Relaxed structures from a DFT study of interstitial Cu at the 30° Shockley partial in Ge (Fd-3m)

They can include metastable forms and reference structures, such as a clean host or a free molecule. Learned potentials proposed many of the starting structures, and made any amorphous part.

The defect in the perfect supercell (CuGe576, net moment 0.4 μB), relaxed in r2SCAN:
577
Lattice="20.8635 -19.6703 0 20.8635 19.6703 0 0 0 16.0607" pbc="T T T"
Ge 20.864 -17.209 0
Ge 23.183 -16.391 0.001
Ge 16.227 -13.929 0
Ge 23.18 -13.933 0
Ge 18.545 -13.111 0
Ge 25.498 -13.114 0
Ge 11.591 -10.653 -0.001
Ge 18.545 -10.653 0
Ge 25.495 -10.657 0
Ge 13.909 -9.834 0
Ge 20.862 -9.834 0
Ge 27.813 -9.838 0.001
Ge 13.909 -7.376 0
Ge 20.861 -7.376 0
Ge 27.806 -7.379 0.001
Ge 9.274 -6.556 0
Ge 16.226 -6.556 0
Ge 23.178 -6.556 0
Ge 30.119 -6.553 0.014
Ge 9.274 -4.098 0
Ge 16.226 -4.098 0
Ge 23.179 -4.098 0
Ge 30.128 -4.096 0
Ge 37.1 -4.084 0.015
Ge 4.641 -3.277 0.002
Ge 11.591 -3.278 0.001
Ge 18.544 -3.278 0
Ge 25.496 -3.277 0
Ge 32.446 -3.274 0.014
Ge 4.639 -0.819 0.001
Ge 11.591 -0.82 0
Ge 18.544 -0.82 0
Ge 25.497 -0.819 0
Ge 32.449 -0.815 0
Ge 39.412 -0.815 0.004
Ge 0.005 0.003 0.001
Ge 6.956 0.001 0.001
Ge 13.909 -0.001 0.001
Ge 20.862 -0.001 0.001
Ge 27.814 0.002 0.001
Ge 34.763 0.014 0.015
Ge 6.954 2.458 0
Ge 13.909 2.457 0
Ge 20.864 2.457 0.001
Ge 27.817 2.46 0
Ge 34.772 2.47 0.001
Ge 9.272 3.277 0.001
Ge 16.227 3.275 0.001
Ge 23.181 3.278 0
Ge 30.134 3.28 0
Ge 37.091 3.283 0.001
Ge 9.27 5.734 0.001
Ge 16.229 5.732 0.001
Ge 23.184 5.736 0
Ge 30.136 5.739 0
Ge 11.589 6.551 0.001
Ge 18.546 6.551 0.002
Ge 25.501 6.557 0.001
Ge 32.453 6.56 0
Ge 11.586 9.01 0.004
Ge 18.552 9.008 0.001
Ge 25.503 9.014 0
Ge 20.869 9.832 0.001
Ge 27.82 9.836 0.001
Ge 13.901 12.279 0.015
Ge 20.873 12.29 0.001
Ge 27.821 12.294 0.001
Ge 23.189 13.115 0.002
Ge 23.188 15.572 0.002
Ge 16.258 13.091 0.055
Ge 19.705 -16.389 2.008
Ge 19.703 -13.931 2.007
Ge 26.657 -13.933 2.008
Ge 15.067 -13.11 2.008
Ge 22.021 -13.113 2.008
Ge 15.068 -10.653 2.007
Ge 22.02 -10.655 2.007
Ge 28.973 -10.657 2.008
Ge 10.432 -9.833 2.008
Ge 17.385 -9.833 2.008
Ge 24.337 -9.835 2.008
Ge 10.433 -7.376 2.007
Ge 17.385 -7.375 2.007
Ge 24.334 -7.377 2.008
Ge 31.289 -7.38 2.011
Ge 12.75 -6.556 2.008
Ge 19.702 -6.556 2.008
Ge 26.651 -6.556 2.01
Ge 33.604 -6.548 2.018
Ge 5.799 -4.098 2.009
Ge 12.75 -4.098 2.008
Ge 19.703 -4.098 2.007
Ge 26.654 -4.098 2.007
Ge 33.606 -4.094 2.016
Ge 8.116 -3.277 2.008
Ge 15.068 -3.278 2.008
Ge 22.02 -3.278 2.008
Ge 28.971 -3.276 2.01
Ge 35.92 -3.273 2.019
Ge 1.163 -0.817 2.009
Ge 8.115 -0.82 2.008
Ge 15.068 -0.82 2.007
Ge 22.021 -0.82 2.007
Ge 28.973 -0.818 2.008
Ge 35.933 -0.813 2.011
Ge 3.48 0.002 2.009
Ge 10.432 0 2.008
Ge 17.385 -0.001 2.008
Ge 24.338 0.001 2.008
Ge 31.29 0.004 2.01
Ge 38.251 0.004 2.011
Ge 3.478 2.46 2.008
Ge 10.432 2.457 2.008
Ge 17.387 2.457 2.008
Ge 24.34 2.459 2.007
Ge 31.294 2.462 2.007
Ge 38.251 2.463 2.008
Ge 5.796 3.279 2.008
Ge 12.749 3.276 2.008
Ge 19.704 3.276 2.009
Ge 26.658 3.279 2.008
Ge 33.611 3.285 2.009
Ge 12.748 5.734 2.009
Ge 19.707 5.733 2.009
Ge 26.66 5.737 2.008
Ge 33.612 5.742 2.008
Ge 8.112 6.556 2.008
Ge 15.067 6.551 2.009
Ge 22.024 6.555 2.009
Ge 28.977 6.558 2.008
Ge 15.067 9.01 2.012
Ge 22.027 9.013 2.008
Ge 28.979 9.016 2.008
Ge 10.427 9.833 2.011
Ge 17.389 9.815 2.013
Ge 24.344 9.834 2.009
Ge 24.347 12.292 2.009
Ge 19.729 13.118 2.014
Ge 26.663 13.114 2.009
Ge 19.709 15.576 2.011
Ge 22.028 16.395 2.008
Ge 17.425 12.27 2.063
Ge 20.865 -17.209 4.015
Ge 23.182 -16.39 4.016
Ge 16.226 -13.931 4.015
Ge 23.181 -13.932 4.015
Ge 18.544 -13.112 4.015
Ge 25.498 -13.113 4.015
Ge 11.591 -10.652 4.015
Ge 18.544 -10.654 4.015
Ge 25.497 -10.655 4.015
Ge 13.908 -9.833 4.016
Ge 20.861 -9.834 4.016
Ge 27.814 -9.835 4.016
Ge 13.909 -7.376 4.015
Ge 20.86 -7.376 4.015
Ge 27.812 -7.377 4.015
Ge 9.275 -6.555 4.016
Ge 16.226 -6.556 4.015
Ge 23.177 -6.556 4.016
Ge 30.13 -6.556 4.018
Ge 9.275 -4.098 4.015
Ge 16.227 -4.098 4.015
Ge 23.178 -4.098 4.015
Ge 30.129 -4.098 4.016
Ge 37.095 -4.095 4.018
Ge 4.64 -3.277 4.016
Ge 11.592 -3.278 4.016
Ge 18.544 -3.278 4.016
Ge 25.495 -3.277 4.015
Ge 32.445 -3.273 4.022
Ge 4.639 -0.819 4.016
Ge 11.591 -0.82 4.015
Ge 18.545 -0.821 4.015
Ge 25.497 -0.819 4.015
Ge 32.452 -0.815 4.015
Ge 39.412 -0.816 4.017
Ge 0.003 0.003 4.016
Ge 6.956 0.001 4.016
Ge 13.909 -0.001 4.016
Ge 20.862 -0.001 4.016
Ge 27.814 0.002 4.016
Ge 34.769 0.006 4.018
Ge 6.955 2.459 4.015
Ge 13.909 2.457 4.015
Ge 20.864 2.456 4.015
Ge 27.817 2.46 4.015
Ge 34.772 2.463 4.015
Ge 9.273 3.278 4.016
Ge 16.227 3.276 4.016
Ge 23.181 3.278 4.016
Ge 30.134 3.281 4.015
Ge 37.09 3.281 4.016
Ge 9.271 5.736 4.015
Ge 16.228 5.734 4.017
Ge 23.184 5.736 4.015
Ge 30.136 5.739 4.015
Ge 18.547 6.549 4.018
Ge 11.589 6.554 4.016
Ge 25.501 6.556 4.016
Ge 32.453 6.561 4.016
Ge 11.588 9.012 4.017
Ge 18.553 9.006 4.021
Ge 25.503 9.014 4.016
Ge 13.905 9.832 4.017
Ge 20.868 9.832 4.016
Ge 27.82 9.836 4.016
Ge 13.907 12.29 4.018
Ge 20.877 12.29 4.022
Ge 27.822 12.294 4.016
Ge 16.221 13.118 4.03
Ge 23.192 13.115 4.019
Ge 23.186 15.573 4.016
Ge 18.548 16.396 4.018
Ge 19.705 -16.389 6.023
Ge 19.704 -13.931 6.022
Ge 26.657 -13.934 6.022
Ge 15.067 -13.111 6.023
Ge 22.021 -13.112 6.023
Ge 15.068 -10.653 6.022
Ge 22.02 -10.655 6.022
Ge 28.974 -10.657 6.022
Ge 10.432 -9.833 6.023
Ge 17.385 -9.834 6.023
Ge 24.338 -9.835 6.023
Ge 10.433 -7.375 6.022
Ge 17.384 -7.376 6.022
Ge 24.337 -7.377 6.022
Ge 31.29 -7.378 6.023
Ge 12.75 -6.556 6.024
Ge 19.701 -6.556 6.023
Ge 26.653 -6.556 6.022
Ge 33.606 -6.555 6.023
Ge 5.798 -4.098 6.023
Ge 12.751 -4.098 6.023
Ge 19.703 -4.098 6.023
Ge 26.653 -4.098 6.022
Ge 33.613 -4.098 6.022
Ge 8.116 -3.277 6.023
Ge 15.068 -3.278 6.023
Ge 22.02 -3.278 6.023
Ge 28.97 -3.276 6.023
Ge 35.928 -3.273 6.023
Ge 1.162 -0.818 6.023
Ge 8.115 -0.82 6.023
Ge 15.068 -0.82 6.023
Ge 22.021 -0.82 6.023
Ge 28.974 -0.818 6.022
Ge 35.932 -0.815 6.023
Ge 3.48 0.001 6.023
Ge 10.432 0 6.023
Ge 17.386 -0.001 6.023
Ge 24.338 0.001 6.023
Ge 31.291 0.004 6.022
Ge 38.25 0.004 6.023
Ge 3.478 2.459 6.023
Ge 10.432 2.458 6.023
Ge 17.387 2.457 6.022
Ge 24.341 2.459 6.022
Ge 31.294 2.462 6.022
Ge 38.251 2.462 6.022
Ge 5.795 3.279 6.023
Ge 12.75 3.277 6.023
Ge 19.705 3.274 6.024
Ge 26.658 3.279 6.023
Ge 33.611 3.282 6.022
Ge 12.749 5.735 6.023
Ge 19.708 5.731 6.024
Ge 26.66 5.737 6.023
Ge 33.613 5.74 6.022
Ge 8.111 6.556 6.023
Ge 15.067 6.554 6.023
Ge 22.024 6.554 6.024
Ge 28.977 6.558 6.023
Ge 15.069 9.012 6.022
Ge 22.028 9.012 6.023
Ge 28.979 9.016 6.023
Ge 10.427 9.834 6.023
Ge 17.387 9.831 6.023
Ge 24.345 9.834 6.024
Ge 17.394 12.289 6.023
Ge 24.35 12.292 6.024
Ge 19.71 13.115 6.023
Ge 26.665 13.114 6.024
Ge 19.71 15.573 6.022
Ge 22.027 16.394 6.023
Ge 20.864 -17.209 8.029
Ge 23.182 -16.39 8.03
Ge 16.227 -13.931 8.03
Ge 23.18 -13.933 8.03
Ge 18.544 -13.111 8.03
Ge 25.498 -13.114 8.03
Ge 11.591 -10.652 8.029
Ge 18.544 -10.654 8.03
Ge 25.496 -10.656 8.03
Ge 13.909 -9.833 8.03
Ge 20.861 -9.834 8.03
Ge 27.814 -9.836 8.029
Ge 13.909 -7.376 8.03
Ge 20.86 -7.376 8.029
Ge 27.812 -7.378 8.028
Ge 9.275 -6.555 8.031
Ge 16.226 -6.556 8.03
Ge 23.177 -6.556 8.029
Ge 30.128 -6.556 8.029
Ge 9.274 -4.098 8.03
Ge 16.227 -4.098 8.03
Ge 23.179 -4.098 8.03
Ge 30.129 -4.099 8.028
Ge 37.094 -4.094 8.026
Ge 4.64 -3.277 8.031
Ge 11.592 -3.278 8.031
Ge 18.544 -3.278 8.031
Ge 25.496 -3.277 8.03
Ge 32.445 -3.273 8.022
Ge 4.639 -0.819 8.03
Ge 11.591 -0.82 8.03
Ge 18.545 -0.821 8.03
Ge 25.497 -0.819 8.03
Ge 32.453 -0.816 8.028
Ge 39.412 -0.816 8.028
Ge 0.003 0.003 8.03
Ge 6.956 0.001 8.03
Ge 13.909 -0.001 8.031
Ge 20.862 -0.001 8.031
Ge 27.814 0.002 8.03
Ge 34.769 0.006 8.028
Ge 6.955 2.459 8.03
Ge 13.909 2.457 8.03
Ge 20.865 2.456 8.031
Ge 27.817 2.46 8.03
Ge 34.772 2.463 8.028
Ge 9.272 3.277 8.03
Ge 16.227 3.276 8.03
Ge 23.181 3.278 8.031
Ge 30.134 3.281 8.03
Ge 37.09 3.282 8.03
Ge 9.271 5.735 8.03
Ge 16.228 5.734 8.03
Ge 23.184 5.736 8.031
Ge 30.136 5.739 8.03
Ge 11.589 6.554 8.03
Ge 18.547 6.551 8.03
Ge 25.501 6.556 8.031
Ge 32.453 6.561 8.029
Ge 11.588 9.012 8.028
Ge 18.551 9.008 8.026
Ge 25.503 9.014 8.031
Ge 13.906 9.831 8.028
Ge 20.867 9.833 8.03
Ge 27.82 9.836 8.031
Ge 13.907 12.289 8.025
Ge 20.874 12.291 8.026
Ge 27.822 12.293 8.031
Ge 16.221 13.119 8.018
Ge 23.19 13.115 8.03
Ge 23.186 15.573 8.03
Ge 18.549 16.396 8.028
Ge 19.705 -16.389 10.037
Ge 19.704 -13.931 10.037
Ge 26.657 -13.934 10.037
Ge 15.067 -13.11 10.037
Ge 22.021 -13.112 10.038
Ge 15.068 -10.653 10.037
Ge 22.02 -10.655 10.037
Ge 28.973 -10.657 10.036
Ge 10.432 -9.834 10.038
Ge 17.386 -9.833 10.038
Ge 24.338 -9.835 10.037
Ge 10.434 -7.376 10.038
Ge 17.386 -7.376 10.037
Ge 24.334 -7.377 10.036
Ge 31.289 -7.381 10.033
Ge 12.751 -6.556 10.039
Ge 19.703 -6.556 10.038
Ge 26.65 -6.555 10.034
Ge 33.603 -6.549 10.025
Ge 5.799 -4.098 10.038
Ge 12.75 -4.098 10.038
Ge 19.703 -4.098 10.038
Ge 26.654 -4.098 10.037
Ge 33.607 -4.095 10.025
Ge 8.116 -3.278 10.038
Ge 15.068 -3.278 10.038
Ge 22.02 -3.278 10.039
Ge 28.972 -3.276 10.036
Ge 35.919 -3.272 10.026
Ge 1.162 -0.816 10.037
Ge 8.114 -0.82 10.038
Ge 15.068 -0.821 10.038
Ge 22.022 -0.821 10.038
Ge 28.973 -0.818 10.037
Ge 35.933 -0.813 10.033
Ge 3.48 0.002 10.038
Ge 10.432 -0.001 10.038
Ge 17.385 -0.001 10.038
Ge 24.338 0.001 10.038
Ge 31.29 0.003 10.034
Ge 38.252 0.004 10.035
Ge 3.478 2.46 10.038
Ge 10.431 2.457 10.038
Ge 17.387 2.457 10.037
Ge 24.341 2.458 10.038
Ge 31.294 2.462 10.037
Ge 38.251 2.463 10.036
Ge 5.796 3.279 10.038
Ge 12.749 3.276 10.038
Ge 19.705 3.276 10.038
Ge 26.658 3.279 10.038
Ge 33.61 3.286 10.034
Ge 12.748 5.733 10.037
Ge 19.707 5.734 10.038
Ge 26.66 5.737 10.038
Ge 33.613 5.743 10.036
Ge 8.111 6.555 10.037
Ge 15.066 6.551 10.038
Ge 22.024 6.555 10.039
Ge 28.977 6.558 10.039
Ge 15.067 9.008 10.033
Ge 22.027 9.013 10.037
Ge 28.979 9.016 10.038
Ge 10.428 9.832 10.035
Ge 17.388 9.816 10.037
Ge 24.344 9.835 10.039
Ge 17.418 12.274 9.991
Ge 24.345 12.293 10.038
Ge 19.726 13.119 10.037
Ge 26.662 13.114 10.039
Ge 19.711 15.576 10.033
Ge 22.028 16.396 10.038
Ge 20.865 -17.207 12.044
Ge 23.183 -16.39 12.046
Ge 16.227 -13.929 12.045
Ge 23.181 -13.932 12.045
Ge 18.545 -13.111 12.045
Ge 25.498 -13.114 12.045
Ge 11.591 -10.653 12.045
Ge 18.545 -10.653 12.045
Ge 25.496 -10.655 12.045
Ge 13.909 -9.834 12.046
Ge 20.862 -9.834 12.046
Ge 27.814 -9.837 12.044
Ge 13.909 -7.376 12.046
Ge 20.861 -7.376 12.045
Ge 27.804 -7.379 12.041
Ge 9.274 -6.556 12.046
Ge 16.227 -6.556 12.046
Ge 23.178 -6.556 12.045
Ge 30.119 -6.552 12.031
Ge 9.274 -4.098 12.046
Ge 16.227 -4.098 12.045
Ge 23.179 -4.098 12.046
Ge 30.129 -4.095 12.046
Ge 37.1 -4.081 12.03
Ge 4.641 -3.277 12.046
Ge 11.591 -3.278 12.046
Ge 18.544 -3.278 12.046
Ge 25.496 -3.277 12.045
Ge 32.448 -3.274 12.028
Ge 4.638 -0.819 12.045
Ge 11.591 -0.82 12.046
Ge 18.545 -0.82 12.045
Ge 25.497 -0.819 12.045
Ge 32.448 -0.814 12.044
Ge 39.414 -0.813 12.041
Ge 0.005 0.005 12.046
Ge 6.955 0 12.046
Ge 13.909 -0.001 12.046
Ge 20.862 0 12.046
Ge 27.814 0.002 12.045
Ge 34.762 0.015 12.03
Ge 6.954 2.458 12.045
Ge 13.909 2.457 12.045
Ge 20.864 2.457 12.046
Ge 27.817 2.459 12.045
Ge 34.771 2.472 12.041
Ge 9.271 3.276 12.046
Ge 16.227 3.275 12.045
Ge 23.181 3.278 12.046
Ge 30.134 3.28 12.045
Ge 37.091 3.284 12.043
Ge 9.269 5.733 12.044
Ge 16.228 5.733 12.044
Ge 23.183 5.736 12.046
Ge 30.137 5.738 12.046
Ge 11.587 6.551 12.046
Ge 18.546 6.551 12.047
Ge 25.501 6.557 12.046
Ge 32.454 6.559 12.045
Ge 11.585 9.008 12.042
Ge 18.553 9.008 12.045
Ge 25.503 9.015 12.046
Ge 13.908 9.815 12.047
Ge 20.869 9.832 12.046
Ge 27.82 9.836 12.046
Ge 13.899 12.278 12.028
Ge 20.872 12.29 12.046
Ge 27.821 12.294 12.046
Ge 16.253 13.095 12
Ge 23.188 13.114 12.047
Ge 23.188 15.572 12.043
Ge 18.563 16.398 12.049
Ge 19.71 -16.384 14.053
Ge 19.706 -13.927 14.052
Ge 26.655 -13.936 14.053
Ge 15.067 -13.111 14.053
Ge 22.024 -13.11 14.054
Ge 15.068 -10.653 14.053
Ge 22.022 -10.653 14.053
Ge 28.966 -10.663 14.052
Ge 10.432 -9.833 14.053
Ge 17.385 -9.834 14.053
Ge 24.339 -9.834 14.054
Ge 10.433 -7.376 14.053
Ge 17.385 -7.376 14.053
Ge 24.337 -7.376 14.053
Ge 31.229 -7.4 14.052
Ge 12.75 -6.556 14.054
Ge 19.702 -6.556 14.053
Ge 26.653 -6.555 14.052
Ge 33.552 -6.578 14.053
Ge 5.798 -4.098 14.054
Ge 12.75 -4.098 14.053
Ge 19.703 -4.098 14.053
Ge 26.654 -4.098 14.053
Ge 33.596 -4.083 14.052
Ge 8.115 -3.278 14.054
Ge 15.067 -3.278 14.053
Ge 22.02 -3.278 14.054
Ge 28.971 -3.275 14.054
Ge 35.931 -3.204 14.054
Ge 1.162 -0.816 14.053
Ge 8.114 -0.82 14.053
Ge 15.068 -0.82 14.053
Ge 22.021 -0.82 14.053
Ge 28.973 -0.817 14.053
Ge 35.933 -0.743 14.052
Ge 3.48 0.001 14.054
Ge 10.432 -0.001 14.054
Ge 17.385 -0.001 14.053
Ge 24.338 0.001 14.053
Ge 31.289 0.004 14.054
Ge 38.269 0.016 14.054
Ge 3.477 2.459 14.053
Ge 10.431 2.456 14.053
Ge 17.386 2.457 14.053
Ge 24.34 2.459 14.053
Ge 31.294 2.462 14.053
Ge 38.255 2.473 14.052
Ge 5.795 3.277 14.054
Ge 12.748 3.274 14.053
Ge 19.704 3.276 14.054
Ge 26.658 3.279 14.053
Ge 33.611 3.283 14.052
Ge 12.747 5.732 14.053
Ge 19.707 5.734 14.054
Ge 26.66 5.737 14.053
Ge 33.613 5.741 14.053
Ge 15.066 6.544 14.054
Ge 8.109 6.55 14.053
Ge 22.024 6.555 14.054
Ge 28.977 6.558 14.054
Ge 15.069 9.001 14.051
Ge 22.028 9.012 14.053
Ge 28.979 9.016 14.053
Ge 10.424 9.815 14.054
Ge 17.384 9.815 14.054
Ge 24.344 9.835 14.054
Ge 17.406 12.278 14.054
Ge 24.346 12.293 14.054
Ge 19.72 13.121 14.055
Ge 26.663 13.114 14.054
Cu 15.068 13.945 14.058
Ge 19.721 15.575 14.051
Ge 22.036 16.396 14.054
Ge 13.91 9.816 16.056
Ge 18.563 16.395 16.055
